Relaxed structures from a DFT study of P substituting for Cu at the coincidence interface of Al-terminated θ-CuAl2(001) with TiN(001)

They can include metastable forms and reference structures, such as a clean host or a free molecule. Learned potentials proposed many of the starting structures, and made any amorphous part.

A slab (Al48Cu23N32PTi32), relaxed in r2SCAN with the first 28 atoms held:
136
Lattice="6.0007 6.0007 0 -6.0007 6.0007 0 0 0 34.26" pbc="T T F"
N 0.001 3.001 12.831
N -2.999 6.002 12.831
N 3.002 6.001 12.831
N 0.001 9.002 12.831
N 0.001 0.001 12.852
Ti 1.492 1.51 12.868
N -2.999 3.001 12.852
N 3.002 3.001 12.852
Ti -4.491 4.51 12.868
Ti -1.49 4.492 12.868
Ti 1.51 4.51 12.868
N 0.001 6.001 12.852
Ti -1.508 7.493 12.868
Ti 1.492 7.511 12.868
Ti 4.493 7.492 12.868
Ti -1.49 10.493 12.868
Cu 0.001 0.001 14.768
Cu -2.999 3.001 14.768
Cu 3.002 3.001 14.768
Cu 0.001 6.001 14.768
Al 0.996 2.006 15.966
Al -0.994 3.996 15.966
Al -3.994 5.006 15.966
Al 2.007 5.006 15.966
Al -2.004 6.997 15.966
Al 3.997 6.996 15.966
Al 0.996 8.007 15.966
Al -0.994 9.997 15.966
N -1.497 1.501 6.491
N -4.497 4.502 6.491
N -1.497 4.502 6.493
N 1.503 4.501 6.492
N -4.498 7.502 6.493
N -1.497 7.502 6.492
N 1.503 7.502 6.493
N -1.497 10.502 6.493
Ti -2.997 3.001 6.654
Ti 0.003 3.001 6.654
Ti -5.998 6.002 6.655
Ti -2.997 6.002 6.653
Ti 0.003 6.002 6.654
Ti 3.004 6.002 6.653
Ti -2.997 9.002 6.655
Ti 0.004 9.002 6.653
N -2.997 3.001 8.643
N 0.003 3.002 8.631
N -5.998 6.002 8.643
N -2.998 6.002 8.631
N 0.003 6.002 8.643
N 3.003 6.002 8.63
N -2.998 9.002 8.643
N 0.003 9.002 8.63
Ti -1.498 1.5 8.661
Ti 1.503 1.502 8.661
Ti -4.498 4.502 8.661
Ti -1.497 4.501 8.661
Ti 1.504 4.503 8.661
Ti -1.497 7.502 8.661
Ti 1.503 7.503 8.661
Ti -1.497 10.502 8.66
Ti 0.002 3.001 10.744
Ti -2.998 6.002 10.745
Ti 3.003 6.002 10.745
Ti 0.002 9.002 10.745
N -1.5 1.5 10.802
N 1.5 1.503 10.803
Ti -2.998 3.002 10.753
Ti 3.003 3.002 10.752
N -4.496 4.503 10.802
N -1.497 4.5 10.802
N 1.504 4.503 10.803
Ti -5.998 6.002 10.752
Ti 0.002 6.002 10.753
N -1.5 7.5 10.802
N 1.501 7.503 10.802
N -1.496 10.501 10.802
Cu -2.997 3.001 17.176
Cu -5.998 5.998 17.167
Cu -0.001 5.998 17.169
Cu -2.997 9.003 17.176
Al -3.958 6.955 18.346
Al 2.046 6.952 18.348
Al -0.956 2.032 18.352
Al 0.953 3.954 18.355
Al -2.044 5.041 18.351
Al 3.955 5.05 18.352
Al -0.946 8.04 18.352
Al 0.953 9.952 18.353
Cu 0.001 5.989 19.563
Cu -2.999 9.001 19.567
Cu 3.001 8.997 19.575
Cu 0.002 11.992 19.567
Al 0.959 2.027 20.735
Al -3.957 5.033 20.742
Al -2.035 6.949 20.736
Al 3.954 6.937 20.733
Al 0.961 8.012 20.748
Al -0.952 9.955 20.742
Al -0.953 3.954 20.752
Al 2.026 5.032 20.763
Cu -2.993 8.982 21.945
Cu -0.02 5.987 21.971
Cu 3.002 8.972 21.954
Cu 0.001 11.995 21.967
Al 0.953 3.948 23.139
Al 3.962 5.021 23.144
Al -3.948 6.931 23.141
Al -0.945 8.016 23.133
Al 0.933 9.935 23.126
Al -0.918 2.051 23.151
Al -2.028 5.004 23.185
Al 2.023 6.894 23.16
Cu 2.995 8.936 24.312
Cu -5.958 6.026 24.373
Cu -2.994 8.931 24.355
Cu 0.008 5.955 24.46
Al 2.092 4.917 25.418
Al -2.087 6.907 25.365
Al -3.963 4.931 25.456
Al 4.011 6.837 25.5
Al 0.871 8.05 25.476
Al -0.984 9.994 25.46
Al 1.034 2.082 25.625
Al -1.027 3.924 25.587
Cu 2.98 8.677 26.708
Cu -5.906 5.962 26.874
Cu -0.623 6.017 27.239
Al 0.837 4.06 27.649
Al -3.177 6.269 27.732
Al 1.798 6.667 27.651
Al -0.912 8.446 27.73
Al 3.833 4.862 27.758
Al 1.248 9.937 27.896
Al -1.43 1.471 28.203
P 1.072 1.769 28.227
Al -1.902 4.08 28.386

A slab (Al48Cu24N32Ti32), relaxed in r2SCAN with the first 28 atoms held:
136
Lattice="6.0007 6.0007 0 -6.0007 6.0007 0 0 0 34.26" pbc="T T F"
N 0.001 3.001 12.831
N -2.999 6.002 12.831
N 3.002 6.001 12.831
N 0.001 9.002 12.831
N 0.001 0.001 12.852
Ti 1.492 1.51 12.868
N -2.999 3.001 12.852
N 3.002 3.001 12.852
Ti -4.491 4.51 12.868
Ti -1.49 4.492 12.868
Ti 1.51 4.51 12.868
N 0.001 6.001 12.852
Ti -1.508 7.493 12.868
Ti 1.492 7.511 12.868
Ti 4.493 7.492 12.868
Ti -1.49 10.493 12.868
Cu 0.001 0.001 14.768
Cu -2.999 3.001 14.768
Cu 3.002 3.001 14.768
Cu 0.001 6.001 14.768
Al 0.996 2.006 15.966
Al -0.994 3.996 15.966
Al -3.994 5.006 15.966
Al 2.007 5.006 15.966
Al -2.004 6.997 15.966
Al 3.997 6.996 15.966
Al 0.996 8.007 15.966
Al -0.994 9.997 15.966
N -1.501 1.501 6.492
N 1.5 1.501 6.493
N -4.501 4.502 6.493
N -1.5 4.502 6.493
N 1.5 4.502 6.492
N 4.5 4.502 6.493
N -1.5 7.502 6.492
N 1.5 7.502 6.493
Ti 0 0.002 6.655
Ti -3.001 3.001 6.655
Ti 0 3.002 6.654
Ti 3 3.002 6.655
Ti -3.001 6.002 6.654
Ti 0 6.002 6.655
Ti 3 6.002 6.654
Ti 0 9.002 6.654
N 0 0.001 8.643
N -3 3.001 8.643
N 0 3.001 8.631
N 3 3.002 8.643
N -3 6.002 8.631
N 0 6.002 8.643
N 3 6.002 8.631
N 0 9.002 8.631
Ti -1.501 1.5 8.662
Ti 1.501 1.502 8.661
Ti -4.5 4.502 8.662
Ti -1.5 4.501 8.661
Ti 1.501 4.502 8.662
Ti 4.501 4.5 8.661
Ti -1.501 7.501 8.661
Ti 1.5 7.503 8.661
Ti 0 3.001 10.744
Ti -3 6.001 10.745
Ti 3.001 6.002 10.745
Ti 0.001 9.002 10.745
Ti 0 0.001 10.752
N 1.499 1.503 10.802
Ti -2.999 3.001 10.753
Ti 3 3.002 10.752
N -4.498 4.503 10.803
N -1.498 4.5 10.802
N 1.502 4.503 10.803
Ti 0.001 6.001 10.753
N -1.501 7.5 10.803
N 1.499 7.503 10.802
N 4.5 7.5 10.802
N -1.498 10.501 10.802
Cu -3 3.002 17.169
Cu -5.997 5.999 17.173
Cu 0.002 6.002 17.175
Cu -2.997 9.002 17.178
Al -0.951 2.049 18.349
Al 0.958 3.954 18.356
Al -2.042 5.043 18.351
Al 3.948 5.048 18.356
Al -3.952 6.964 18.36
Al 2.051 6.955 18.35
Al -0.952 8.047 18.367
Al 0.955 9.958 18.359
Cu 0 0.006 19.563
Cu -2.997 3.004 19.564
Cu 3.003 3.002 19.586
Cu 0.001 5.996 19.574
Al -0.953 3.954 20.744
Al -3.952 5.052 20.737
Al 3.955 6.962 20.74
Al 0.965 8.033 20.741
Al 0.97 2.045 20.759
Al 2.048 5.034 20.761
Al -2.041 6.967 20.76
Al -0.972 9.971 20.759
Cu 0 0.015 21.946
Cu -3.002 3.006 21.954
Cu 2.999 3 22.01
Cu 0.007 5.994 21.962
Al -2.045 5.032 23.146
Al 2.063 6.949 23.141
Al 0.936 9.958 23.104
Al -0.951 2.066 23.162
Al 0.99 3.953 23.221
Al 3.953 5.035 23.162
Al -3.957 6.971 23.182
Al -0.966 8.042 23.16
Cu -0.002 0.031 24.347
Cu 0.021 5.992 24.349
Cu 2.986 8.995 24.359
Cu -2.976 8.953 24.508
Al -4.046 4.977 25.435
Al -2.034 6.789 25.441
Al 0.92 8.053 25.447
Al -0.917 10.026 25.427
Al 0.897 2.06 25.525
Al -0.975 3.963 25.53
Al 2.086 5.05 25.533
Al 3.967 6.979 25.486
Cu 0.038 6.002 26.792
Cu -3.054 3.132 26.875
Cu -5.873 6.039 26.941
Al -2.751 8.777 27.126
Al 0.432 9.548 27.68
Al 4.003 5.213 27.802
Al -3.401 6.092 27.755
Al 2.024 7.073 27.802
Al -1.277 1.857 27.976
Cu 1.131 2.024 28.063
Al 1.33 4.436 28.129
Al -1.392 4.529 28.195

A slab (Al48Cu23N32PTi32), relaxed in r2SCAN with the first 28 atoms held:
136
Lattice="6.0007 6.0007 0 -6.0007 6.0007 0 0 0 34.26" pbc="T T F"
N 0.001 3.001 12.831
N -2.999 6.002 12.831
N 3.002 6.001 12.831
N 0.001 9.002 12.831
N 0.001 0.001 12.852
Ti 1.492 1.51 12.868
N -2.999 3.001 12.852
N 3.002 3.001 12.852
Ti -4.491 4.51 12.868
Ti -1.49 4.492 12.868
Ti 1.51 4.51 12.868
N 0.001 6.001 12.852
Ti -1.508 7.493 12.868
Ti 1.492 7.511 12.868
Ti 4.493 7.492 12.868
Ti -1.49 10.493 12.868
Cu 0.001 0.001 14.768
Cu -2.999 3.001 14.768
Cu 3.002 3.001 14.768
Cu 0.001 6.001 14.768
Al 0.996 2.006 15.966
Al -0.994 3.996 15.966
Al -3.994 5.006 15.966
Al 2.007 5.006 15.966
Al -2.004 6.997 15.966
Al 3.997 6.996 15.966
Al 0.996 8.007 15.966
Al -0.994 9.997 15.966
P 1.499 1.499 4.93
N -1.502 4.502 6.471
N 1.499 4.516 6.521
N 4.5 4.501 6.475
N -1.486 7.502 6.52
N 1.499 7.502 6.495
N 4.484 7.502 6.52
N 1.499 10.488 6.521
Ti -0.06 3.059 6.591
Ti 3.056 3.056 6.59
Ti -2.944 5.945 6.59
Ti 5.943 5.947 6.589
N 1.499 1.502 6.67
Ti 0.016 6.019 6.661
Ti 2.977 6.023 6.658
Ti 0.021 8.981 6.658
Ti 2.982 8.985 6.661
Ti 1.499 1.502 8.644
N -3.001 3.001 8.645
N -0.003 3.004 8.615
N 3.001 3.002 8.625
N -2.999 5.999 8.615
N -0.001 6.002 8.644
N 2.998 6.003 8.633
N 5.999 6 8.626
N 0 9.001 8.633
Ti -1.462 1.496 8.656
Ti -4.506 4.542 8.656
Ti -1.501 4.501 8.68
Ti 1.505 4.462 8.657
Ti 4.5 4.501 8.679
Ti -1.541 7.506 8.656
Ti 1.499 7.503 8.679
Ti 2.988 6.014 10.745
Ti 0.012 8.99 10.744
N 1.498 1.503 10.778
Ti -0.018 3.02 10.752
Ti 3.012 3.013 10.763
N -4.498 4.502 10.804
N -1.499 4.5 10.804
N 1.502 4.504 10.804
Ti -2.982 5.982 10.753
Ti 0.01 6.011 10.753
Ti 5.989 5.99 10.763
N -1.5 7.5 10.804
N 1.499 7.503 10.808
N 4.498 7.5 10.804
Ti 2.99 8.992 10.752
N -1.498 10.501 10.804
Cu -2.999 3 17.179
Cu -5.999 6.001 17.175
Cu 0.002 6.001 17.174
Cu -2.998 9.002 17.17
Al 0.954 3.954 18.349
Al 3.956 5.045 18.346
Al -3.954 6.957 18.345
Al -0.95 8.047 18.35
Al -0.953 2.047 18.36
Al -2.045 5.042 18.36
Al 2.048 6.96 18.36
Al 0.956 9.955 18.361
Cu -2.999 3 19.584
Cu -5.999 6 19.567
Cu 0.002 6 19.569
Cu -2.999 9.001 19.558
Al 0.963 2.038 20.733
Al 2.041 5.037 20.731
Al -2.037 6.964 20.731
Al -0.959 9.962 20.733
Al -0.962 3.961 20.753
Al -3.959 5.035 20.753
Al 3.963 6.966 20.753
Al 0.966 8.04 20.755
Cu -5.999 6 21.949
Cu -2.999 9.001 21.938
Cu -2.998 3 21.992
Cu 0.002 6 21.951
Al 0.958 3.951 23.133
Al 3.953 5.045 23.131
Al -3.949 6.955 23.131
Al -0.954 8.049 23.133
Al -0.966 2.043 23.172
Al -2.04 5.03 23.171
Al 2.044 6.971 23.171
Al 0.97 9.958 23.172
Cu -5.999 6 24.34
Cu 0.002 6 24.342
Cu -2.998 3 24.425
Cu -2.998 9 24.361
Al 0.94 2.079 25.412
Al 2.085 5.061 25.409
Al -2.082 6.938 25.409
Al -0.936 9.921 25.412
Al -0.961 3.993 25.565
Al -3.989 5.038 25.558
Al 3.992 6.961 25.558
Al 0.964 8.007 25.565
Cu -5.999 6 26.824
Cu 0.002 6 26.828
Cu -2.998 2.999 26.95
Al -0.743 2.176 27.729
Al 1.22 3.952 27.705
Al 3.96 4.772 27.712
Al -2.182 5.262 27.729
Al 2.185 6.738 27.729
Al -3.957 7.227 27.712
Al -1.217 8.048 27.705
Al 0.747 9.824 27.729
